Relaxed surfaces of TiSnO4 (P-421m)

Miller indices refer to the conventional cell with roughly a = 4.7 Å, c = 6.2 Å. A slab's termination, or an adsorbate's site, needn't be the most stable one. Unless it was free, the lattice is the bulk crystal's, which may come from another functional.

A (110) slab (32 O, 8 Sn and 8 Ti atoms), relaxed in r2SCAN+rVV10:
48
Lattice="6.184 0 0 0 6.5876 0 0 0 27.2094" pbc="T T F"
O 3.943 4.941 7.232
O 0.696 4.941 7.266
Ti 5.397 4.941 8.253
Sn 2.318 4.941 8.436
O 2.262 0.432 8.487
O 5.474 0.399 8.49
O 2.262 2.862 8.487
O 5.474 2.894 8.49
Sn 3.88 1.647 8.797
Ti 0.733 1.647 8.864
O 3.887 4.941 9.793
O 0.772 4.941 9.901
O 0.733 1.647 10.642
O 3.899 1.647 10.77
Ti 0.736 4.941 11.7
Sn 3.887 4.941 11.789
O 5.488 3.614 11.902
O 5.488 6.267 11.902
O 2.258 3.673 11.958
O 2.258 6.209 11.958
Sn 2.307 1.647 12.067
Ti 5.429 1.647 12.156
O 0.683 1.647 13.285
O 3.945 1.647 13.324
O 0.683 4.941 13.924
O 3.945 4.941 13.886
Sn 2.307 4.941 15.142
Ti 5.429 4.941 15.053
O 5.488 0.32 15.307
O 2.258 0.379 15.252
O 2.258 2.915 15.252
O 5.488 2.973 15.307
Sn 3.887 1.647 15.42
Ti 0.736 1.647 15.509
O 3.899 4.941 16.439
O 0.733 4.941 16.567
O 0.772 1.647 17.308
O 3.887 1.647 17.416
Ti 0.733 4.941 18.345
Sn 3.88 4.941 18.413
O 2.262 3.725 18.723
O 5.474 3.693 18.719
O 2.262 6.156 18.723
O 5.474 6.188 18.719
Sn 2.318 1.647 18.773
Ti 5.397 1.647 18.956
O 0.696 1.647 19.944
O 3.943 1.647 19.977

A (100) slab (24 O, 6 Sn and 6 Ti atoms), relaxed in r2SCAN+rVV10:
36
Lattice="4.6582 0 0 0 6.184 0 0 0 28.2037" pbc="T T F"
O 3.063 2.244 7.32
O 2.95 5.474 7.257
Ti 2.554 0.769 8.235
Sn 2.381 3.868 8.307
O 1.299 2.279 9.036
O 1.264 5.435 9.107
O 3.711 0.696 9.674
O 3.72 3.919 9.787
Sn 0.033 2.292 10.596
Ti 0.123 5.424 10.585
O 0.981 0.692 11.484
O 0.956 3.922 11.476
O 3.3 5.49 12.029
O 3.277 2.247 12.057
Ti 2.412 0.71 12.929
Sn 2.378 3.88 12.948
O 1.457 2.256 13.8
O 1.413 5.483 13.848
O 3.742 0.701 14.356
O 3.786 3.928 14.403
Sn 0.049 2.304 15.255
Ti 0.083 5.474 15.275
O 0.948 3.937 16.147
O 0.971 0.694 16.175
O 3.285 2.262 16.728
O 3.31 5.492 16.72
Ti 2.452 0.76 17.619
Sn 2.362 3.892 17.608
O 1.391 2.265 18.417
O 1.381 5.488 18.53
O 3.593 0.749 19.097
O 3.628 3.905 19.168
Sn 0.052 2.316 19.897
Ti 0.225 5.415 19.969
O 0.621 0.71 20.947
O 0.733 3.94 20.884
